Relaxed structures: Ca2PtO4

One point defect at a time was put into Ca2PtO4: O vacancy (4-fold site); O vacancy (5-fold site); Ca vacancy. The perfect cell has 28 atoms. Its lattice was held, and the atoms relaxed.

Ca2PtO4 (Cmmm), relaxed in r2SCAN (our DFT code):
{"group": "Cmmm", "cell": {"a": 6.782, "b": 9.212, "c": 3.229}, "sites": [["Ca", "4e", 0.25, 0.25, 0], ["O", "4g", 0.1885, 0.5, 0], ["O", "4j", 0, 0.2759, 0.5], ["Pt", "2c", 0, 0.5, 0.5]]}

Ca2PtO4 (Cmmm), relaxed in vdW-DF3-opt2 (Quantum ESPRESSO):
{"group": "Cmmm", "cell": {"a": 6.753, "b": 9.203, "c": 3.241}, "sites": [["Ca", "4e", 0.25, 0.25, 0], ["O", "4g", 0.1909, 0.5, 0], ["O", "4j", 0, 0.274, 0.5], ["Pt", "2c", 0, 0.5, 0.5]]}

Ca2PtO4 (Cmmm), relaxed in r2SCAN+D3(BJ) (our DFT code):
{"group": "Cmmm", "cell": {"a": 6.744, "b": 9.177, "c": 3.22}, "sites": [["Ca", "4e", 0.25, 0.25, 0], ["O", "4g", 0.1897, 0.5, 0], ["O", "4j", 0, 0.2753, 0.5], ["Pt", "2c", 0, 0.5, 0.5]]}

A neutral O vacancy (4-fold site) in Ca2PtO4 (Cmmm), 28-atom cell, relaxed in r2SCAN (our DFT code):
{"group": "Imm2", "cell": {"a": 9.212, "b": 12.917, "c": 6.782}, "sites": [["Ca", "4c", 0.2421, 0.5, 0.7539], ["Ca", "4c", 0.2474, 0.5, 0.2499], ["Ca", "8e", 0.2488, 0.2502, 0.2491], ["O", "2a", 0, 0, 0.6897], ["O", "2b", 0, 0.5, 0.3074], ["O", "2b", 0, 0.5, 0.6869], ["O", "4d", 0, 0.249, 0.3121], ["O", "4d", 0, 0.2559, 0.6909], ["O", "8e", 0.2241, 0.1228, 0.4992], ["O", "8e", 0.2247, 0.3753, 0.5006], ["Pt", "4d", 0, 0.1184, 0.4993], ["Pt", "4d", 0, 0.3744, 0.4982]]}

A neutral O vacancy (4-fold site) in Ca2PtO4 (Cmmm), 28-atom cell, relaxed in PBEsol (our DFT code):
{"group": "Imm2", "cell": {"a": 9.166, "b": 12.884, "c": 6.743}, "sites": [["Ca", "4c", 0.2426, 0.5, 0.7536], ["Ca", "4c", 0.2475, 0.5, 0.2497], ["Ca", "8e", 0.2487, 0.2502, 0.249], ["O", "2a", 0, 0, 0.6905], ["O", "2b", 0, 0.5, 0.3073], ["O", "2b", 0, 0.5, 0.6869], ["O", "4d", 0, 0.2487, 0.3123], ["O", "4d", 0, 0.256, 0.691], ["O", "8e", 0.2245, 0.1228, 0.4991], ["O", "8e", 0.2253, 0.3753, 0.5005], ["Pt", "4d", 0, 0.1185, 0.4999], ["Pt", "4d", 0, 0.3744, 0.4981]]}

A neutral O vacancy (4-fold site) in Ca2PtO4 (Cmmm), 28-atom cell, relaxed in r2SCAN+D3(BJ) (our DFT code):
{"group": "Imm2", "cell": {"a": 9.177, "b": 12.882, "c": 6.744}, "sites": [["Ca", "4c", 0.2431, 0.5, 0.7535], ["Ca", "4c", 0.2473, 0.5, 0.2497], ["Ca", "8e", 0.2489, 0.2502, 0.2492], ["O", "2a", 0, 0, 0.6917], ["O", "2b", 0, 0.5, 0.3063], ["O", "2b", 0, 0.5, 0.688], ["O", "4d", 0, 0.2487, 0.3109], ["O", "4d", 0, 0.2556, 0.6918], ["O", "8e", 0.2247, 0.1228, 0.4992], ["O", "8e", 0.2254, 0.3753, 0.5006], ["Pt", "4d", 0, 0.1182, 0.4994], ["Pt", "4d", 0, 0.3744, 0.4981]]}

A neutral O vacancy (5-fold site) in Ca2PtO4 (Cmmm), 28-atom cell, relaxed in r2SCAN (our DFT code):
{"group": "Imm2", "cell": {"a": 6.782, "b": 12.917, "c": 9.212}, "sites": [["Ca", "8e", 0.241, 0.3697, 0.2479], ["Ca", "8e", 0.2437, 0.1204, 0.2503], ["O", "2a", 0, 0, 0.2407], ["O", "2b", 0, 0.5, 0.274], ["O", "2b", 0, 0.5, 0.7224], ["O", "4d", 0, 0.2483, 0.7252], ["O", "4d", 0, 0.2496, 0.2765], ["O", "8e", 0.1886, 0.1247, 0.5058], ["O", "8e", 0.1887, 0.3749, 0.4988], ["Pt", "2a", 0, 0, 0.5204], ["Pt", "2b", 0, 0.5, 0.4994], ["Pt", "4d", 0, 0.2496, 0.502]]}

A neutral O vacancy (5-fold site) in Ca2PtO4 (Cmmm), 28-atom cell, relaxed in PBEsol (our DFT code):
{"group": "Imm2", "cell": {"a": 6.743, "b": 12.884, "c": 9.166}, "sites": [["Ca", "8e", 0.2412, 0.3697, 0.248], ["Ca", "8e", 0.2437, 0.1204, 0.2505], ["O", "2a", 0, 0, 0.2397], ["O", "2b", 0, 0.5, 0.2737], ["O", "2b", 0, 0.5, 0.7232], ["O", "4d", 0, 0.2483, 0.7256], ["O", "4d", 0, 0.2497, 0.2758], ["O", "8e", 0.1886, 0.1245, 0.5058], ["O", "8e", 0.1888, 0.3749, 0.499], ["Pt", "2a", 0, 0, 0.5196], ["Pt", "2b", 0, 0.5, 0.4995], ["Pt", "4d", 0, 0.2496, 0.5018]]}

A neutral O vacancy (5-fold site) in Ca2PtO4 (Cmmm), 28-atom cell, relaxed in vdW-DF3-opt2 (Quantum ESPRESSO):
{"group": "Imm2", "cell": {"a": 6.753, "b": 12.964, "c": 9.203}, "sites": [["Ca", "8e", 0.2414, 0.1302, 0.7519], ["Ca", "8e", 0.2438, 0.3795, 0.7494], ["O", "2a", 0, 0, 0.2754], ["O", "2a", 0, 0, 0.7274], ["O", "2b", 0, 0.5, 0.7612], ["O", "4d", 0, 0.2503, 0.7255], ["O", "4d", 0, 0.2516, 0.2731], ["O", "8e", 0.1909, 0.3755, 0.4944], ["O", "8e", 0.1912, 0.1251, 0.501], ["Pt", "2a", 0, 0, 0.5004], ["Pt", "2b", 0, 0.5, 0.48], ["Pt", "4d", 0, 0.2503, 0.4982]]}

A neutral O vacancy (5-fold site) in Ca2PtO4 (Cmmm), 28-atom cell, relaxed in r2SCAN+D3(BJ) (our DFT code):
{"group": "Imm2", "cell": {"a": 6.744, "b": 12.882, "c": 9.177}, "sites": [["Ca", "8e", 0.2416, 0.37, 0.2479], ["Ca", "8e", 0.2439, 0.1206, 0.2505], ["O", "2a", 0, 0, 0.2407], ["O", "2b", 0, 0.5, 0.2735], ["O", "2b", 0, 0.5, 0.723], ["O", "4d", 0, 0.2484, 0.7258], ["O", "4d", 0, 0.2498, 0.2759], ["O", "8e", 0.1898, 0.1248, 0.5056], ["O", "8e", 0.19, 0.375, 0.4988], ["Pt", "2a", 0, 0, 0.5202], ["Pt", "2b", 0, 0.5, 0.4995], ["Pt", "4d", 0, 0.2497, 0.5018]]}

A neutral Ca vacancy in Ca2PtO4 (Cmmm), 28-atom cell, spin-polarized, relaxed in r2SCAN (our DFT code):
{"group": "C2/m", "cell": {"a": 11.439, "b": 12.917, "c": 6.782, "beta": 126.36}, "sites": [["Ca", "2a", 0, 0, 0], ["Ca", "2c", 0, 0, 0.5], ["Ca", "2d", 0, 0.5, 0.5], ["Ca", "4g", 0, 0.2687, 0], ["Ca", "4h", 0, 0.2461, 0.5], ["O", "4i", 0.2464, 0, 0.6668], ["O", "4i", 0.2483, 0, 0.3037], ["O", "8j", 0.0259, 0.125, 0.2731], ["O", "8j", 0.0357, 0.3699, 0.3057], ["O", "8j", 0.2482, 0.2524, 0.3128], ["Pt", "8j", 0.2492, 0.1242, 0.4934]]}

A neutral Ca vacancy in Ca2PtO4 (Cmmm), 28-atom cell, spin-polarized, relaxed in PBEsol (our DFT code) (doubtful):
{"group": "C2/m", "cell": {"a": 11.379, "b": 12.884, "c": 6.743, "beta": 126.34}, "sites": [["Ca", "2a", 0, 0, 0], ["Ca", "2b", 0, 0.5, 0], ["Ca", "2d", 0, 0.5, 0.5], ["Ca", "4g", 0, 0.2539, 0], ["Ca", "4h", 0, 0.2305, 0.5], ["O", "4i", 0.2464, 0.5, 0.3255], ["O", "4i", 0.2481, 0.5, 0.6927], ["O", "8j", 0.0253, 0.3751, 0.2782], ["O", "8j", 0.0352, 0.13, 0.2649], ["O", "8j", 0.2483, 0.247, 0.6836], ["Pt", "8j", 0.2487, 0.3757, 0.5051]]}

A neutral Ca vacancy in Ca2PtO4 (Cmmm), 28-atom cell, spin-polarized, relaxed in r2SCAN+D3(BJ) (our DFT code):
{"group": "C2/m", "cell": {"a": 11.388, "b": 12.882, "c": 6.744, "beta": 126.31}, "sites": [["Ca", "2a", 0, 0, 0], ["Ca", "2b", 0, 0.5, 0], ["Ca", "2d", 0, 0.5, 0.5], ["Ca", "4g", 0, 0.2538, 0], ["Ca", "4h", 0, 0.2319, 0.5], ["O", "4i", 0.247, 0.5, 0.3247], ["O", "4i", 0.2484, 0.5, 0.6937], ["O", "8j", 0.0254, 0.3749, 0.2783], ["O", "8j", 0.0349, 0.1298, 0.2657], ["O", "8j", 0.2483, 0.2478, 0.6849], ["Pt", "8j", 0.2494, 0.3758, 0.5047]]}
